Relaxed structures from a DFT study of the gas-phase ligand exchange GeH4 + Zn(C2H5)2 → GeH3CH2CH3 + ZnH(C2H5)

They can include metastable forms and fragments. Learned potentials proposed many of the starting structures.

A free molecule (2 C, 1 Ge and 8 H atoms, singlet), relaxed in ωB97X-D3(BJ):
11
pbc="F F F"
C -0.789 1.181 0.235
H -1.421 1.06 -0.661
H -1.409 1.65 1.016
H 0.011 1.892 -0.024
C -0.216 -0.161 0.697
H -1.024 -0.859 0.968
H 0.401 -0.031 1.601
Ge 0.887 -1.014 -0.672
H 0.049 -1.266 -1.94
H 1.447 -2.358 -0.174
H 2.066 -0.095 -1.045
